Relaxed point defects in BaBi2O6 (P-31m)

Each is one defect in a periodic cell, named by the atoms that it adds and removes. Nearby atoms may have rearranged, and its site needn't be the most stable one. Unless it was free, the lattice is the bulk crystal's, which may come from another functional.

One interstitial Ag atom (AgBa2Bi4O12), relaxed in r2SCAN with the lattice free:
19
Lattice="-2.8578 -4.9825 0.0074 -5.7007 -0.0415 -0.7001 9.9856 0.877 -10.7199" pbc="T T T"
O 1.541 -3.059 -9.625
Ag 5.584 0.03 -9.541
O 4.513 -1.922 -9.34
O 7.771 0.129 -9.086
Bi -0.311 -3.209 -8.462
Bi 2.566 -1.548 -8.432
O 0.657 -1.65 -7.425
O 3.148 0.165 -7.249
O 3.447 -2.898 -6.991
Ba -0.639 0.294 -5.994
O -1.92 -1.47 -4.322
O -1.547 -4.55 -4.054
O 0.923 -2.663 -3.885
Bi -3.836 -1.179 -3.424
Bi -0.99 -2.811 -2.941
O -6.264 -4.421 -2.244
O -2.857 -2.41 -1.969
O 0.005 -1.382 -1.691
Ba -4.156 -4.302 -0.627

One interstitial Au atom (AuBa6Bi12O36, charge +3), loosely relaxed in r2SCAN:
55
Lattice="8.4089 4.8549 0 0 9.7098 0 0 0 11.5613" pbc="T T T"
Ba 2.715 4.895 0.032
O 2.476 9.908 1.424
O 1.798 6.848 1.586
O 4.68 7.953 1.633
O 4.349 11.777 1.579
O 7.357 12.713 1.584
O 5.018 4.937 1.651
O 7.42 6.894 1.692
O 8.076 9.784 1.668
O 1.783 3.068 1.823
Bi 5.708 3.345 2.832
Bi 2.935 8.138 2.76
Bi 0.094 6.592 2.859
Bi 5.696 6.551 2.874
Bi 0.066 3.347 3.019
Bi 2.803 1.731 3.056
O 1.137 8.109 3.888
O 6.375 4.931 4.04
O 3.927 6.773 4.011
O 3.505 9.742 4.01
O 6.712 11.608 3.993
O 4.045 3.025 4.104
O 6.703 7.956 4.109
O 1.089 1.911 4.226
O 0.703 5.015 4.158
Ba 2.888 4.928 5.746
Ba 5.592 9.734 5.775
Ba 8.38 14.453 5.808
O 1.687 2.979 7.342
O 7.227 6.596 7.405
O 2.197 9.556 7.434
O 1.704 6.589 7.494
O 7.659 9.637 7.453
O 4.51 11.535 7.527
O 7.299 12.627 7.522
O 4.783 4.687 7.634
O 4.517 7.823 7.554
Bi 2.695 1.564 8.489
Bi 8.338 7.988 8.548
Bi 5.543 6.347 8.689
Bi 2.754 7.951 8.702
Bi 8.376 11.217 8.672
Bi 5.629 12.818 8.777
O 1.034 1.781 9.737
O 0.535 4.706 9.872
O 3.853 6.673 9.944
O 6.762 7.544 9.895
O 1.025 7.769 9.88
O 6.657 11.405 9.915
O 6.149 4.736 9.966
O 3.197 9.762 9.954
O 3.864 2.61 10.115
Ba 8.305 4.916 11.51
Au 3.503 10.92 11.549
Ba 6.261 9.349 11.558

One interstitial Au atom (AuBa6Bi12O36, charge +1), loosely relaxed in r2SCAN:
55
Lattice="8.4089 4.8549 0 0 9.7098 0 0 0 11.5613" pbc="T T T"
Ba 2.816 4.863 0.006
Au 2.802 9.718 0.005
Ba 6.014 9.71 0.045
O 5.083 4.862 1.61
O 7.383 6.823 1.675
O 4.572 7.928 1.73
O 4.567 11.516 1.733
O 7.389 12.624 1.674
O 1.824 3.047 1.798
O 1.821 6.689 1.797
O 2.005 9.722 1.834
O 7.915 9.72 1.757
Bi 5.661 6.491 2.87
Bi 5.669 12.945 2.87
Bi 2.864 1.666 3
Bi 0.072 3.242 2.977
Bi 0.067 6.489 2.975
Bi 2.872 8.066 2.996
O 6.36 4.864 4.015
O 3.964 3.054 4.125
O 3.957 6.668 4.122
O 6.729 7.828 4.126
O 3.532 9.721 4.125
O 6.728 11.605 4.128
O 1.128 1.852 4.182
O 0.65 4.866 4.21
O 1.134 7.874 4.178
Ba 2.816 4.865 5.791
Ba 8.316 4.86 5.806
Ba 5.692 9.719 5.781
O 4.973 4.859 7.374
O 4.479 7.865 7.396
O 2.083 9.716 7.439
O 4.476 11.569 7.403
O 1.65 3.065 7.455
O 1.643 6.666 7.456
O 7.289 6.747 7.462
O 7.291 12.691 7.465
O 7.641 9.717 7.585
Bi 2.733 1.658 8.575
Bi 5.542 3.239 8.616
Bi 5.538 6.483 8.61
Bi 2.741 8.064 8.573
Bi 8.356 8.084 8.713
Bi 8.349 11.351 8.717
O 3.602 9.715 9.738
O 1.035 1.788 9.844
O 3.782 3.029 9.783
O 3.781 6.689 9.781
O 1.043 7.928 9.844
O 6.069 4.863 9.851
O 6.639 7.751 9.915
O 6.634 11.675 9.92
O 0.533 4.863 9.967
Ba 7.998 4.87 11.534

One interstitial Au atom (AuBa6Bi12O36, charge +2, atomic moments summing to 0.9 μB), loosely relaxed in r2SCAN:
55
Lattice="8.4089 4.8549 0 0 9.7098 0 0 0 11.5613" pbc="T T T"
Ba 2.735 4.937 0.017
O 2.351 9.918 1.542
O 5.01 4.909 1.64
O 1.774 6.841 1.618
O 7.403 6.876 1.644
O 4.625 7.937 1.61
O 8.008 9.78 1.675
O 4.49 11.63 1.712
O 7.38 12.738 1.653
O 1.842 3.086 1.831
Bi 5.67 6.543 2.834
Bi 2.902 8.162 2.786
Bi 5.683 3.318 2.869
Bi 0.079 6.566 2.895
Bi 0.068 3.316 2.967
Bi 2.831 1.718 3.09
O 6.34 4.943 4.038
O 3.925 6.777 4.001
O 1.154 8.019 3.982
O 0.702 4.959 4.148
O 6.698 7.944 4.055
O 3.507 9.728 4.077
O 6.736 11.632 4.073
O 1.055 1.866 4.182
O 4.009 3.052 4.172
Ba 2.884 4.982 5.752
Ba 5.636 9.693 5.776
Ba 8.342 14.435 5.799
O 1.716 3.013 7.361
O 7.267 6.627 7.399
O 2.165 9.57 7.371
O 1.687 6.61 7.504
O 4.505 7.771 7.472
O 7.682 9.651 7.491
O 4.542 11.522 7.473
O 7.304 12.638 7.548
O 4.844 4.703 7.566
Bi 2.727 11.257 8.454
Bi 8.377 7.995 8.578
Bi 5.564 6.361 8.652
Bi 2.77 7.989 8.675
Bi 8.378 11.243 8.712
Bi 5.595 12.83 8.765
O 1.049 1.719 9.714
O 3.379 9.721 9.834
O 0.55 4.72 9.9
O 6.17 4.759 9.933
O 3.868 6.663 9.89
O 6.745 7.602 9.867
O 1.057 7.773 9.906
O 6.651 11.451 9.941
O 3.796 2.716 10.003
Ba 8.305 4.874 11.523
Ba 6.151 9.398 11.555
Au 3.41 10.977 11.554

One interstitial Au atom (AuBa6Bi12O36, charge +4, atomic moments summing to 0.9 μB), loosely relaxed in r2SCAN:
55
Lattice="8.4089 4.8549 0 0 9.7098 0 0 0 11.5613" pbc="T T T"
Ba 8.145 4.704 0.008
O 4.247 11.352 1.417
O 1.896 2.827 1.468
O 7.96 9.659 1.549
O 7.202 12.474 1.518
O 4.982 4.823 1.592
O 7.316 6.72 1.615
O 1.645 6.808 1.608
O 4.486 7.826 1.651
O 2.007 9.761 1.694
Bi 8.364 8.069 2.819
Bi 8.391 11.29 2.845
Bi 5.635 12.957 2.797
Bi 5.586 6.459 2.858
Bi 2.774 8.028 2.866
Bi 2.789 11.259 3.026
O 6.577 11.453 3.944
O 3.92 2.997 3.977
O 0.684 4.809 4.006
O 6.331 4.82 3.979
O 3.838 6.635 4.035
O 1.004 7.867 4.032
O 6.659 7.855 4.02
O 1.053 1.931 4.07
O 3.434 9.625 4.114
Ba 2.768 4.892 5.782
Ba 8.368 4.867 5.783
Ba 5.693 9.656 5.782
O 4.593 11.634 7.445
O 1.656 2.978 7.485
O 4.897 4.907 7.532
O 7.383 6.721 7.549
O 7.742 9.733 7.538
O 7.389 12.791 7.53
O 1.793 6.682 7.584
O 4.58 8.005 7.624
O 2.167 9.671 7.582
Bi 2.853 1.665 8.53
Bi 5.648 3.292 8.694
Bi 0.001 6.505 8.706
Bi 5.627 6.511 8.714
Bi 8.406 8.145 8.735
Bi 2.809 8.068 8.773
O 3.761 3.085 9.866
O 0.645 4.872 9.941
O 6.674 11.621 9.912
O 6.13 4.883 9.953
O 4.011 6.948 10.046
O 6.831 7.695 10.009
O 1.118 7.841 9.976
O 1.302 1.796 10.088
O 3.503 10.061 10.139
Ba 2.808 5.156 11.545
Au 2.737 1.651 11.559
Ba 5.86 9.561 11.56

One interstitial Zn atom (Ba12Bi24O72Zn, charge +2), relaxed in r2SCAN:
109
Lattice="11.2119 0 -5.7806 -5.606 9.7098 -5.7806 5.606 9.7098 5.7806" pbc="T T T"
Bi 5.61 6.465 -8.666
Zn 5.613 9.71 -8.672
O 6.539 8.106 -7.59
O 3.756 9.712 -7.591
O 6.539 11.318 -7.59
O 9.497 2.976 -7.463
O 6.275 4.894 -7.456
O 3.863 6.686 -7.516
O 9.447 6.728 -7.457
O 1.105 7.884 -7.459
O -2.168 9.71 -7.46
O 9.113 9.711 -7.527
O 1.108 11.541 -7.459
O 3.86 12.742 -7.524
O 9.444 12.698 -7.46
O 6.277 14.526 -7.458
O 9.502 16.453 -7.458
Ba 2.814 4.867 -5.75
Ba 8.414 4.856 -5.78
Ba 0.006 9.711 -5.78
Ba 11.2 9.71 -5.751
Ba 2.815 14.553 -5.752
Ba 8.414 14.565 -5.78
Ba 5.606 9.711 -5.465
O 7.379 2.985 -4.103
O 4.977 4.841 -4.088
O 10.547 4.814 -4.101
O 1.712 6.724 -4.086
O 7.327 6.734 -4.096
O 4.506 7.798 -4.079
O 10.142 7.823 -4.09
O -1.099 7.878 -4.104
O 2.181 9.71 -4.099
O 7.818 9.708 -4.083
O -1.096 11.537 -4.101
O 4.506 11.62 -4.078
O 10.143 11.594 -4.088
O 1.71 12.693 -4.088
O 7.324 12.68 -4.101
O 4.977 14.579 -4.089
O 10.546 14.607 -4.097
O 7.385 16.429 -4.096
O 10.289 1.609 -3.973
O -3.746 9.71 -3.972
O 10.287 17.808 -3.972
Bi 8.406 1.623 -2.891
Bi 5.624 3.229 -2.89
Bi 11.217 3.246 -2.889
Bi -0.01 6.481 -2.89
Bi 5.613 6.457 -2.867
Bi 11.215 6.458 -2.89
Bi -2.791 8.087 -2.891
Bi 2.792 8.088 -2.868
Bi 8.425 8.081 -2.869
Bi -2.791 11.333 -2.891
Bi 2.791 11.334 -2.868
Bi 8.423 11.339 -2.871
Bi -0.01 12.94 -2.89
Bi 5.613 12.963 -2.869
Bi 11.213 12.963 -2.889
Bi 5.625 16.19 -2.889
Bi 8.407 17.798 -2.888
O 1.109 1.913 -1.696
O 3.903 2.986 -1.692
O 6.299 4.832 -1.686
O 0.636 4.87 -1.69
O 3.872 6.701 -1.675
O 9.49 6.677 -1.685
O 12.285 7.827 -1.693
O 1.039 7.872 -1.689
O 6.678 7.861 -1.688
O 3.471 9.711 -1.686
O 9.085 9.711 -1.678
O 14.608 9.712 -1.696
O 1.042 11.555 -1.685
O 6.677 11.56 -1.689
O 12.285 11.597 -1.691
O 3.87 12.725 -1.679
O 9.484 12.748 -1.689
O 0.636 14.551 -1.69
O 6.299 14.587 -1.686
O 3.906 16.437 -1.69
O 1.108 17.511 -1.7
Ba 2.8 4.843 -0.028
Ba 5.611 9.711 0.002
Ba 11.23 9.71 -0.028
Ba 2.8 14.577 -0.027
O 1.755 3.033 1.745
O 4.923 4.834 1.687
O 1.731 6.673 1.688
O 7.352 6.695 1.683
O 4.542 7.86 1.691
O 10.179 7.866 1.687
O 2.133 9.71 1.679
O 7.749 9.709 1.691
O 13.322 9.709 1.745
O 4.542 11.558 1.693
O 10.179 11.55 1.689
O 1.727 12.745 1.687
O 7.347 12.718 1.678
O 4.923 14.586 1.687
O 1.756 16.383 1.75
Bi 5.607 6.458 2.871
Bi 2.794 8.081 2.871
Bi 8.431 8.087 2.872
Bi 2.793 11.34 2.871
Bi 8.429 11.333 2.872
Bi 5.607 12.962 2.872
Ba 5.605 9.708 5.465

One interstitial Zn atom (Ba12Bi24O72Zn), relaxed in r2SCAN:
109
Lattice="11.2119 0 -5.7806 -5.606 9.7098 -5.7806 5.606 9.7098 5.7806" pbc="T T T"
Zn 5.605 9.707 -8.672
O 6.534 8.102 -7.587
O 3.753 9.709 -7.586
O 6.53 11.309 -7.589
O 9.493 2.974 -7.465
O 6.275 4.882 -7.454
O 3.854 6.673 -7.514
O 9.45 6.715 -7.454
O 1.092 7.874 -7.455
O -2.171 9.707 -7.464
O 9.113 9.706 -7.519
O 1.092 11.54 -7.455
O 3.854 12.742 -7.521
O 9.448 12.7 -7.455
O 6.278 14.53 -7.453
O 9.499 16.451 -7.456
Ba 2.811 4.865 -5.757
Ba 8.409 4.852 -5.782
Ba 0 9.707 -5.782
Ba 11.194 9.706 -5.757
Ba 2.811 14.546 -5.758
Ba 8.41 14.563 -5.782
Ba 5.607 9.71 -5.473
O 7.368 2.991 -4.109
O 4.961 4.843 -4.088
O 10.539 4.822 -4.107
O 1.717 6.715 -4.085
O 7.325 6.73 -4.097
O 4.506 7.801 -4.08
O 10.143 7.829 -4.089
O -1.092 7.875 -4.109
O 2.171 9.706 -4.098
O 7.814 9.702 -4.087
O -1.091 11.537 -4.105
O 4.5 11.613 -4.083
O 10.141 11.582 -4.091
O 1.713 12.695 -4.089
O 7.317 12.67 -4.111
O 4.964 14.571 -4.092
O 10.538 14.595 -4.107
O 7.372 16.422 -4.106
O 10.283 1.605 -3.98
O -3.751 9.706 -3.98
O 10.285 17.812 -3.977
Bi 8.398 1.621 -2.893
Bi 5.618 3.227 -2.892
Bi 11.213 3.244 -2.893
Bi -0.012 6.477 -2.892
Bi 5.609 6.456 -2.867
Bi 11.213 6.455 -2.889
Bi -2.793 8.083 -2.892
Bi 2.789 8.084 -2.866
Bi 8.423 8.078 -2.868
Bi -2.794 11.33 -2.892
Bi 2.787 11.33 -2.866
Bi 8.42 11.333 -2.874
Bi -0.012 12.937 -2.89
Bi 5.609 12.957 -2.873
Bi 11.21 12.959 -2.893
Bi 5.62 16.185 -2.893
Bi 11.211 16.17 -2.889
Bi 8.399 17.794 -2.889
O 1.101 1.905 -1.701
O 3.89 2.987 -1.697
O 6.294 4.835 -1.682
O 0.643 4.862 -1.695
O 3.869 6.698 -1.67
O 9.484 6.678 -1.679
O 12.283 7.832 -1.694
O 1.041 7.867 -1.684
O 6.672 7.865 -1.689
O 3.477 9.708 -1.686
O 9.084 9.709 -1.674
O 14.612 9.71 -1.698
O 6.67 11.548 -1.694
O 1.044 11.552 -1.678
O 12.28 11.584 -1.694
O 3.868 12.72 -1.676
O 9.475 12.743 -1.691
O 0.642 14.553 -1.692
O 6.299 14.576 -1.689
O 3.894 16.426 -1.694
O 1.104 17.51 -1.702
Ba 2.795 4.838 -0.026
Ba 5.607 9.708 -0.001
Ba 11.227 9.707 -0.027
Ba 2.795 14.575 -0.026
O 1.754 3.036 1.736
O 4.917 4.835 1.682
O 1.733 6.672 1.685
O 7.346 6.693 1.674
O 4.542 7.865 1.688
O 10.17 7.863 1.678
O 2.126 9.706 1.672
O 7.737 9.705 1.685
O 13.306 9.707 1.738
O 4.539 11.55 1.688
O 10.168 11.55 1.679
O 1.728 12.739 1.679
O 7.342 12.715 1.668
O 4.921 14.579 1.677
O 1.754 16.377 1.74
Bi 5.603 6.456 2.868
Bi 2.792 8.08 2.868
Bi 8.426 8.083 2.865
Bi 2.788 11.336 2.866
Bi 8.422 11.33 2.865
Bi 5.603 12.959 2.865
Ba 5.605 9.705 5.469

One interstitial Al atom (AlBa6Bi12O36, charge +3), loosely relaxed in r2SCAN:
55
Lattice="8.4089 4.8549 0 0 9.7098 0 0 0 11.5613" pbc="T T T"
O 1.674 2.977 1.636
O 4.921 4.854 1.645
O 1.677 6.727 1.64
O 7.342 6.616 1.818
O 2.009 9.704 1.801
O 7.345 12.799 1.803
O 4.705 8.222 1.881
O 7.271 9.706 1.875
O 4.705 11.19 1.877
Bi 2.738 1.628 2.881
Bi 5.567 3.256 2.884
Bi 5.557 6.452 2.888
Bi 2.742 8.076 2.884
Bi 8.384 8.081 2.882
Al 5.565 9.708 2.881
Bi 8.379 11.34 2.88
O 0.72 4.858 3.95
O 6.419 8.23 3.891
O 3.847 9.712 3.887
O 6.419 11.194 3.889
O 3.783 3.084 3.954
O 3.78 6.627 3.97
O 1.037 1.872 4.125
O 6.194 4.854 4.131
O 1.035 7.839 4.122
Ba 2.765 4.845 5.869
Ba 8.361 4.857 5.923
Ba 5.529 9.7 6.161
O 1.668 2.987 7.437
O 1.675 6.712 7.448
O 7.247 6.755 7.44
O 2.177 9.705 7.403
O 7.256 12.669 7.432
O 4.882 4.856 7.486
O 4.453 7.784 7.462
O 7.739 9.708 7.463
O 4.448 11.639 7.451
Bi 2.735 1.628 8.649
Bi 5.555 3.249 8.675
Bi 5.548 6.456 8.686
Bi 2.74 8.076 8.656
Bi 8.372 8.086 8.658
Bi 8.367 11.331 8.655
O 1.02 1.854 9.856
O 3.856 2.923 9.91
O 6.201 4.85 9.894
O 0.579 4.854 9.879
O 3.852 6.778 9.922
O 6.665 7.801 9.872
O 1.013 7.857 9.851
O 3.329 9.709 9.853
O 6.657 11.604 9.862
Ba 5.525 9.712 11.166
Ba 2.763 4.851 11.403
Ba 8.372 4.863 11.457

One interstitial Al atom (AlBa6Bi12O36, charge +1), loosely relaxed in r2SCAN:
55
Lattice="8.4089 4.8549 0 0 9.7098 0 0 0 11.5613" pbc="T T T"
O 4.529 7.857 1.636
O 7.746 9.722 1.638
O 4.538 11.57 1.637
O 1.759 3.058 1.744
O 4.865 4.862 1.769
O 1.778 6.63 1.796
O 7.55 6.315 1.857
O 1.688 9.686 1.867
O 7.574 13.098 1.877
Bi 2.812 1.623 2.88
Bi 0 3.249 2.872
Bi 5.589 6.478 2.878
Bi 2.817 8.078 2.895
Bi 8.404 11.311 2.905
Bi 5.593 12.935 2.896
Al 8.407 14.561 2.887
O 0.83 1.459 3.897
O 6.718 4.871 3.908
O 0.854 8.243 3.918
O 6.626 7.924 3.98
O 3.538 9.695 4.006
O 6.644 11.5 4.031
O 3.869 2.989 4.139
O 0.657 4.839 4.14
O 3.877 6.699 4.137
Ba 2.802 4.85 5.841
Ba 5.603 9.699 5.79
Ba 8.408 14.559 6.114
O 1.708 2.956 7.425
O 4.997 4.852 7.43
O 1.703 6.758 7.435
O 7.307 6.762 7.467
O 4.54 7.867 7.471
O 2.191 9.708 7.478
O 7.73 9.712 7.474
O 4.543 11.55 7.474
O 7.316 12.67 7.477
Bi 2.813 1.626 8.667
Bi 0.003 3.25 8.663
Bi 5.59 6.481 8.667
Bi 2.818 8.082 8.673
Bi 8.405 11.314 8.672
Bi 5.596 12.936 8.668
O 1.094 1.897 9.859
O 3.865 3.013 9.86
O 0.678 4.852 9.861
O 6.217 4.853 9.859
O 3.868 6.696 9.87
O 1.1 7.801 9.87
O 6.707 7.803 9.903
O 3.409 9.711 9.908
O 6.698 11.604 9.909
Ba 0.002 0.006 11.221
Ba 2.802 4.859 11.547
Ba 5.605 9.711 11.495

One interstitial Al atom (AlBa6Bi12O36, charge +2, atomic moments summing to 0.8 μB), loosely relaxed in r2SCAN:
55
Lattice="8.4089 4.8549 0 0 9.7098 0 0 0 11.5613" pbc="T T T"
O 1.677 2.986 1.632
O 4.912 4.859 1.639
O 1.681 6.723 1.635
O 7.341 6.623 1.803
O 2.012 9.71 1.783
O 7.336 12.789 1.775
O 4.713 8.233 1.875
O 7.258 9.7 1.867
O 4.707 11.179 1.866
Bi 2.74 1.625 2.878
Bi 5.565 3.252 2.878
Bi 5.557 6.455 2.893
Bi 2.743 8.08 2.886
Bi 8.379 8.081 2.884
Al 5.562 9.708 2.882
Bi 8.375 11.338 2.878
O 6.416 8.241 3.902
O 3.858 9.717 3.897
O 6.408 11.182 3.895
O 3.78 3.078 3.966
O 0.711 4.851 3.97
O 3.785 6.635 3.995
O 1.033 1.863 4.13
O 6.202 4.849 4.136
O 1.028 7.842 4.129
Ba 2.76 4.845 5.817
Ba 8.362 4.855 5.869
Ba 5.537 9.701 6.133
O 7.254 6.751 7.433
O 2.164 9.706 7.409
O 7.262 12.673 7.424
O 1.676 2.998 7.451
O 4.878 4.856 7.484
O 1.682 6.702 7.461
O 4.457 7.796 7.472
O 7.743 9.708 7.47
O 4.451 11.629 7.46
Bi 2.734 1.622 8.653
Bi 5.562 3.247 8.667
Bi 5.555 6.459 8.678
Bi 2.739 8.083 8.66
Bi 8.369 8.079 8.661
Bi 8.363 11.338 8.657
O 1.017 1.846 9.856
O 3.853 2.937 9.898
O 0.57 4.855 9.882
O 6.216 4.851 9.876
O 3.848 6.764 9.91
O 6.66 7.804 9.87
O 1.011 7.864 9.851
O 3.344 9.709 9.856
O 6.653 11.602 9.86
Ba 5.539 9.713 11.197
Ba 2.758 4.853 11.459
Ba 8.367 4.862 11.506

One interstitial Ag atom (AgBa6Bi12O36, charge +1), loosely relaxed in r2SCAN:
55
Lattice="8.4089 4.8549 0 0 9.7098 0 0 0 11.5613" pbc="T T T"
Ag 2.797 1.616 0.017
Ba 8.254 4.766 0.024
Ba 2.802 5.033 0.018
Ba 5.76 9.621 0.021
O 1.8 2.968 1.744
O 4.965 4.836 1.66
O 7.339 6.738 1.659
O 1.7 6.756 1.699
O 4.51 7.851 1.664
O 7.808 9.713 1.692
O 7.312 12.656 1.691
O 2.126 9.779 1.759
O 4.472 11.52 1.752
Bi 0.01 3.232 2.896
Bi 5.602 6.473 2.863
Bi 2.802 8.097 2.904
Bi 8.406 11.328 2.93
Bi 5.602 12.939 2.898
Bi 2.798 1.619 3.095
O 0.662 4.847 4.115
O 6.279 4.861 4.059
O 3.874 6.694 4.066
O 1.075 7.857 4.12
O 6.668 7.857 4.06
O 6.667 11.561 4.117
O 1.026 1.863 4.177
O 3.901 3.034 4.172
O 3.478 9.67 4.176
Ba 8.333 4.815 5.807
Ba 2.8 4.945 5.805
Ba 5.685 9.662 5.806
O 1.701 3.034 7.419
O 2.135 9.667 7.427
O 4.58 11.577 7.424
O 4.942 4.852 7.49
O 7.342 6.715 7.49
O 4.536 7.87 7.496
O 7.741 9.718 7.547
O 7.354 12.723 7.548
O 1.738 6.698 7.555
Bi 2.802 1.624 8.501
Bi 0.012 3.229 8.708
Bi 5.599 3.236 8.706
Bi 0.001 6.476 8.745
Bi 5.603 6.476 8.679
Bi 2.811 8.104 8.713
O 3.804 2.977 9.846
O 1.132 1.809 9.852
O 0.643 4.838 9.943
O 6.207 4.86 9.914
O 3.91 6.764 9.921
O 1.099 7.85 9.946
O 6.708 7.8 9.914
O 3.471 9.794 9.857
O 6.669 11.588 9.941

One interstitial Ag atom (AgBa6Bi12O36, charge +3, atomic moments summing to 1.8 μB), loosely relaxed in r2SCAN:
55
Lattice="8.4089 4.8549 0 0 9.7098 0 0 0 11.5613" pbc="T T T"
Ag 2.795 1.618 0.005
Ba 8.18 4.725 0
Ba 5.837 9.59 0
O 1.86 2.928 1.607
O 4.978 4.843 1.613
O 7.34 6.736 1.622
O 1.663 6.841 1.587
O 4.521 7.848 1.622
O 7.913 9.697 1.582
O 2.134 9.855 1.608
O 4.404 11.489 1.602
O 7.251 12.561 1.568
Bi 5.607 6.473 2.849
Bi 2.809 8.08 2.818
Bi 8.404 8.093 2.826
Bi 5.617 12.947 2.813
Bi 8.406 11.326 2.851
Bi 2.802 11.326 3.051
O 0.718 4.846 4.008
O 6.306 4.84 4
O 3.848 6.681 4.008
O 1.046 7.919 3.993
O 6.674 7.881 4.015
O 6.635 11.514 4.001
O 1.036 1.901 4.099
O 3.934 3.012 4.084
O 3.447 9.652 4.09
Ba 8.345 4.818 5.782
Ba 2.797 4.927 5.782
Ba 5.675 9.672 5.783
O 1.676 3.015 7.473
O 2.155 9.657 7.479
O 7.727 9.703 7.545
O 4.57 11.61 7.474
O 7.344 12.747 7.548
O 4.88 4.849 7.558
O 1.758 6.694 7.551
O 7.374 6.67 7.553
O 4.558 7.928 7.561
Bi 2.798 1.62 8.518
Bi 5.616 3.244 8.737
Bi 5.603 6.482 8.705
Bi 2.805 8.086 8.745
Bi 8.403 8.099 8.74
Bi 8.408 11.333 8.709
O 0.63 4.847 9.943
O 1.095 7.839 9.943
O 6.678 11.594 9.938
O 1.193 1.782 9.961
O 3.748 2.93 9.956
O 6.113 4.855 9.97
O 3.944 6.843 9.978
O 6.76 7.727 9.976
O 3.462 9.857 9.962
Ba 2.801 5.109 11.555

One interstitial Ag atom (AgBa6Bi12O36, charge +2, atomic moments summing to 0.9 μB), loosely relaxed in r2SCAN:
55
Lattice="8.4089 4.8549 0 0 9.7098 0 0 0 11.5613" pbc="T T T"
Ba 2.732 4.973 0.021
Ba 5.976 9.464 0.004
Ag 3.164 11.084 0.004
O 4.977 4.853 1.639
O 1.715 6.812 1.623
O 7.348 6.806 1.63
O 4.557 7.872 1.614
O 7.939 9.728 1.648
O 2.25 9.866 1.578
O 7.332 12.67 1.649
O 4.493 11.53 1.712
O 1.824 2.995 1.752
Bi 5.624 6.491 2.843
Bi 2.848 8.111 2.809
Bi 0.036 3.256 2.906
Bi 5.64 3.256 2.862
Bi 0.03 6.503 2.893
Bi 2.807 1.662 3.073
O 6.31 4.882 4.03
O 3.881 6.721 4.014
O 1.103 7.946 4.008
O 6.676 7.895 4.035
O 3.953 3.029 4.146
O 0.685 4.885 4.104
O 3.468 9.681 4.09
O 6.687 11.569 4.069
O 1.029 1.84 4.152
Ba 2.829 4.935 5.772
Ba 5.642 9.655 5.786
Ba 8.327 14.451 5.799
O 1.695 2.995 7.415
O 2.13 9.578 7.421
O 1.695 6.615 7.535
O 7.292 6.627 7.459
O 4.505 7.794 7.497
O 7.683 9.644 7.531
O 4.534 11.524 7.484
O 4.85 4.732 7.561
O 7.301 12.653 7.557
Bi 2.735 11.252 8.497
Bi 5.564 6.383 8.673
Bi 2.773 8.003 8.706
Bi 8.379 8.002 8.659
Bi 8.37 11.255 8.726
Bi 5.581 12.85 8.762
O 1.086 1.727 9.812
O 0.556 4.749 9.936
O 6.139 4.772 9.947
O 3.875 6.685 9.917
O 6.724 7.634 9.916
O 1.06 7.776 9.93
O 3.438 9.715 9.86
O 3.761 2.777 9.992
O 6.643 11.49 9.957
Ba 8.243 4.807 11.542

One interstitial B atom (BBa6Bi12O36, charge +3), loosely relaxed in r2SCAN:
55
Lattice="8.4089 4.8549 0 0 9.7098 0 0 0 11.5613" pbc="T T T"
Ba 2.652 5.005 0.013
Ba 5.81 9.772 0.011
Ba 8.355 14.358 0.018
O 4.827 4.783 1.605
O 7.464 6.628 1.629
O 1.651 7.088 1.557
O 4.544 8.026 1.635
O 8.101 9.587 1.566
O 7.05 12.46 1.553
O 2.057 2.797 1.835
O 4.174 11.384 1.83
B 2.789 1.625 1.875
O 2.137 10.112 1.851
Bi 5.596 6.474 2.696
Bi 8.4 11.332 2.795
Bi 0.199 3.107 2.892
Bi 5.389 3.123 2.878
Bi 2.806 8.334 2.888
O 3.914 6.872 3.94
O 0.702 4.847 4.027
O 6.047 4.818 3.961
O 6.8 7.692 3.967
O 1.04 7.914 4.018
O 6.629 11.519 4.019
O 0.986 1.85 4.515
O 3.882 3.063 4.482
O 3.508 9.639 4.512
Bi 2.798 11.322 5.505
Ba 7.963 4.695 5.673
Ba 2.868 5.306 5.675
Ba 5.986 9.438 5.683
O 1.884 2.91 7.238
O 2.149 9.878 7.245
O 4.387 11.489 7.232
O 5.041 4.858 7.31
O 7.306 6.779 7.324
O 1.64 6.893 7.298
O 4.514 7.798 7.326
O 7.982 9.705 7.299
O 7.243 12.524 7.288
Bi 0.005 3.229 8.533
Bi 5.621 3.245 8.517
Bi 2.819 8.089 8.525
Bi 0.009 6.477 8.575
Bi 5.613 6.473 8.611
Bi 2.805 1.62 8.718
O 0.703 4.837 9.734
O 6.353 4.83 9.713
O 3.824 6.655 9.719
O 1.079 7.9 9.731
O 6.67 7.926 9.727
O 6.642 11.533 9.72
O 1.037 1.866 9.773
O 3.915 3.037 9.752
O 3.49 9.671 9.762
